Relaxed structures: F-43m GaSb(110) on P-3m1 MgAl2C2(0001)

3 cells of GaSb(110) on 8 of MgAl2C2(0001), with [001] along [1-100]; the film is strained by +3.9% and −4.6% in the plane and +1.2% along its normal. The learned potential PET-MAD placed the film on the substrate, for up to three pairs of terminations. DFT then relaxed up to 6 Å on each side of the interface, with the rest of the substrate held and the rest of the film rigid, and the same atoms of each slab alone.

The interface (64 Al, 64 C, 33 Ga, 32 Mg and 33 Sb atoms), relaxed in r2SCAN+rVV10:
226
Lattice="0 5.8304 0 -13.4649 0 0 0 0 60.48" pbc="T T F"
Al -11.782 0.975 7.22
Al -8.416 0.975 7.22
Al -5.05 0.975 7.22
Al -1.684 0.975 7.22
Al -10.099 3.891 7.22
Al -6.733 3.891 7.22
Al -3.367 3.891 7.22
Al -0.001 3.891 7.22
C -10.099 1.946 7.652
C -6.733 1.946 7.652
C -3.367 1.946 7.652
C 0 1.946 7.652
C -11.782 4.861 7.652
C -8.416 4.861 7.652
C -5.05 4.861 7.652
C -1.683 4.861 7.652
Mg -10.098 0.004 9.237
Mg -6.731 0.004 9.237
Mg -3.365 0.004 9.237
Mg 0.001 0.004 9.237
Mg -11.781 2.919 9.237
Mg -8.415 2.919 9.237
Mg -5.048 2.919 9.237
Mg -1.682 2.919 9.237
C -11.781 0.973 10.793
C -8.415 0.973 10.793
C -5.049 0.973 10.793
C -1.682 0.973 10.793
C -10.098 3.888 10.793
C -6.732 3.888 10.793
C -3.366 3.888 10.793
C 0.001 3.888 10.793
Al -10.099 1.945 11.254
Al -6.733 1.945 11.254
Al -3.367 1.945 11.254
Al -0.001 1.945 11.254
Al -11.782 4.86 11.254
Al -8.416 4.86 11.254
Al -5.05 4.86 11.254
Al -1.684 4.86 11.254
Al -11.782 0.972 12.986
Al -8.416 0.972 12.986
Al -5.049 0.972 12.986
Al -1.683 0.972 12.986
Al -10.099 3.887 12.986
Al -6.732 3.887 12.986
Al -3.366 3.887 12.986
Al 0 3.887 12.986
C -10.099 1.944 13.451
C -6.732 1.944 13.451
C -3.366 1.944 13.451
C 0 1.944 13.451
C -11.782 4.859 13.451
C -8.416 4.859 13.451
C -5.049 4.859 13.451
C -1.683 4.859 13.451
Mg -10.099 0 15.004
Mg -6.732 0 15.004
Mg -3.366 0 15.004
Mg 0 0 15.004
Mg -11.782 2.915 15.004
Mg -8.416 2.915 15.004
Mg -5.049 2.915 15.004
Mg -1.683 2.915 15.004
C -11.782 0.972 16.558
C -8.416 0.972 16.558
C -5.049 0.972 16.558
C -1.683 0.972 16.558
C -10.099 3.887 16.558
C -6.732 3.887 16.558
C -3.366 3.887 16.558
C 0 3.887 16.558
Al -10.099 1.944 17.022
Al -6.732 1.944 17.022
Al -3.366 1.944 17.022
Al 0 1.944 17.022
Al -11.782 4.859 17.022
Al -8.416 4.859 17.022
Al -5.049 4.859 17.022
Al -1.683 4.859 17.022
Al -11.782 0.972 18.746
Al -8.416 0.972 18.746
Al -5.049 0.972 18.746
Al -1.683 0.972 18.746
Al -10.099 3.887 18.746
Al -6.732 3.887 18.746
Al -3.366 3.887 18.746
Al 0 3.887 18.746
C -10.099 1.944 19.211
C -6.732 1.944 19.211
C -3.366 1.944 19.211
C 0 1.944 19.211
C -11.782 4.859 19.211
C -8.416 4.859 19.211
C -5.049 4.859 19.211
C -1.683 4.859 19.211
Mg -10.099 0 20.764
Mg -6.732 0 20.764
Mg -3.366 0 20.764
Mg 0 0 20.764
Mg -11.782 2.915 20.764
Mg -8.416 2.915 20.764
Mg -5.049 2.915 20.764
Mg -1.683 2.915 20.764
C -11.782 0.972 22.318
C -8.416 0.972 22.318
C -5.049 0.972 22.318
C -1.683 0.972 22.318
C -10.099 3.887 22.318
C -6.732 3.887 22.318
C -3.366 3.887 22.318
C 0 3.887 22.318
Al -10.099 1.944 22.782
Al -6.732 1.944 22.782
Al -3.366 1.944 22.782
Al 0 1.944 22.782
Al -11.782 4.859 22.782
Al -8.416 4.859 22.782
Al -5.049 4.859 22.782
Al -1.683 4.859 22.782
Al -11.782 0.944 24.489
Al -8.409 0.972 24.508
Al -5.049 0.98 24.515
Al -1.69 0.972 24.508
Al -10.077 3.896 24.54
Al -6.717 3.9 24.513
Al -3.381 3.9 24.513
Al -0.021 3.896 24.54
C -5.049 4.874 24.944
C -13.456 1.947 24.964
C -10.107 1.947 24.964
C -6.735 1.953 24.961
C -3.363 1.953 24.961
C -11.782 4.834 25.033
C -8.413 4.862 24.984
C -1.686 4.862 24.984
Mg -11.782 2.779 26.418
Mg -6.718 0.032 26.549
Mg -3.38 0.032 26.549
Mg -10.098 0.194 26.546
Mg 0 0.194 26.546
Mg -8.217 2.854 26.562
Mg -5.049 2.891 26.614
Mg -1.881 2.854 26.562
C -11.781 1.058 27.936
C -8.465 1.034 28.028
C -5.049 0.997 28.048
C -1.633 1.033 28.028
C -6.736 3.923 28.059
C -3.362 3.923 28.059
Al -5.049 4.904 28.503
Al -8.342 4.967 28.614
Al -1.755 4.966 28.614
Al -13.439 1.936 28.718
Al -10.124 1.936 28.718
Al -6.727 1.939 28.693
Al -3.371 1.939 28.694
C -10.065 4.002 28.926
C -0.032 4.003 28.925
Al -11.781 5.071 28.865
Ga -9.759 3.613 30.976
Ga -0.336 3.613 30.975
Sb -11.78 1.837 31.335
Sb -7.299 2.342 31.292
Sb -2.796 2.341 31.292
Ga -5.047 3.538 31.873
Sb -9.589 5.078 33.295
Sb -0.504 5.077 33.295
Ga -7.421 0.809 33.429
Ga -2.672 0.809 33.429
Ga -11.779 0.692 33.633
Sb -5.047 5.418 33.587
Sb -7.315 2.269 35.623
Sb -2.778 2.269 35.623
Ga -9.527 3.713 35.577
Ga -5.046 3.688 35.615
Ga -0.566 3.713 35.577
Sb -11.779 2.297 35.673
Ga -11.779 0.783 37.796
Ga -7.291 0.783 37.796
Ga -2.803 0.783 37.796
Sb -9.535 5.179 37.796
Sb -5.046 5.179 37.796
Sb -0.558 5.179 37.796
Sb -11.779 2.264 39.981
Sb -7.291 2.264 39.981
Sb -2.802 2.264 39.981
Ga -9.535 3.699 39.981
Ga -5.047 3.699 39.981
Ga -0.558 3.699 39.981
Ga -11.779 0.783 42.167
Ga -7.291 0.783 42.167
Ga -2.803 0.783 42.167
Sb -9.535 5.179 42.167
Sb -5.046 5.179 42.167
Sb -0.558 5.179 42.167
Sb -11.779 2.264 44.352
Sb -7.291 2.264 44.352
Sb -2.802 2.264 44.352
Ga -9.535 3.699 44.352
Ga -5.047 3.699 44.352
Ga -0.558 3.699 44.352
Ga -11.779 0.783 46.538
Ga -7.291 0.783 46.538
Ga -2.803 0.783 46.538
Sb -9.535 5.179 46.538
Sb -5.046 5.179 46.538
Sb -0.558 5.179 46.538
Sb -11.779 2.24 48.745
Sb -7.29 2.24 48.745
Sb -2.802 2.24 48.745
Ga -9.535 3.683 48.706
Ga -5.047 3.683 48.706
Ga -0.558 3.683 48.706
Sb -9.534 5.186 50.875
Sb -5.046 5.186 50.875
Sb -0.558 5.186 50.875
Ga -11.777 0.808 51.004
Ga -7.289 0.808 51.004
Ga -2.801 0.808 51.004
Ga -9.548 3.242 52.631
Ga -5.06 3.242 52.631
Ga -0.572 3.242 52.631
Sb -11.789 2.017 53.379
Sb -7.301 2.017 53.379
Sb -2.813 2.017 53.379

The strained slab of F-43m GaSb(110) alone (33 Ga and 33 Sb atoms), relaxed in r2SCAN+rVV10:
66
Lattice="0 5.8304 0 -13.4649 0 0 0 0 35.84" pbc="T T F"
Sb -11.775 2.041 6.71
Sb -7.287 2.041 6.71
Sb -2.799 2.041 6.71
Ga -9.531 3.268 7.459
Ga -5.043 3.268 7.46
Ga -0.555 3.268 7.459
Ga -11.774 0.838 9.091
Ga -7.286 0.838 9.091
Ga -2.798 0.838 9.091
Sb -9.53 5.21 9.214
Sb -5.042 5.21 9.214
Sb -0.554 5.21 9.214
Sb -11.774 2.266 11.339
Sb -7.286 2.266 11.339
Sb -2.798 2.266 11.339
Ga -9.53 3.703 11.388
Ga -5.042 3.703 11.388
Ga -0.553 3.703 11.388
Ga -11.774 0.806 13.548
Ga -7.285 0.806 13.548
Ga -2.797 0.806 13.548
Sb -9.529 5.202 13.548
Sb -5.041 5.202 13.548
Sb -0.553 5.202 13.548
Sb -11.773 2.287 15.733
Sb -7.285 2.287 15.733
Sb -2.797 2.287 15.733
Ga -9.53 3.721 15.733
Ga -5.041 3.721 15.733
Ga -0.553 3.721 15.733
Ga -11.774 0.806 17.919
Ga -7.285 0.806 17.919
Ga -2.797 0.806 17.919
Sb -9.529 5.202 17.919
Sb -5.041 5.202 17.919
Sb -0.553 5.202 17.919
Sb -11.773 2.287 20.104
Sb -7.285 2.287 20.104
Sb -2.797 2.287 20.104
Ga -9.53 3.721 20.104
Ga -5.041 3.721 20.104
Ga -0.553 3.721 20.104
Ga -11.774 0.806 22.29
Ga -7.285 0.806 22.29
Ga -2.797 0.806 22.29
Sb -9.529 5.202 22.29
Sb -5.041 5.202 22.29
Sb -0.553 5.202 22.29
Sb -11.773 2.262 24.497
Sb -7.285 2.262 24.497
Sb -2.796 2.262 24.497
Ga -9.529 3.705 24.458
Ga -5.041 3.705 24.458
Ga -0.553 3.705 24.458
Sb -9.529 5.208 26.627
Sb -5.04 5.208 26.627
Sb -0.552 5.208 26.627
Ga -11.772 0.831 26.756
Ga -7.284 0.831 26.756
Ga -2.795 0.831 26.756
Ga -9.543 3.264 28.383
Ga -5.054 3.264 28.383
Ga -0.566 3.264 28.383
Sb -11.784 2.04 29.131
Sb -7.296 2.04 29.131
Sb -2.807 2.04 29.131
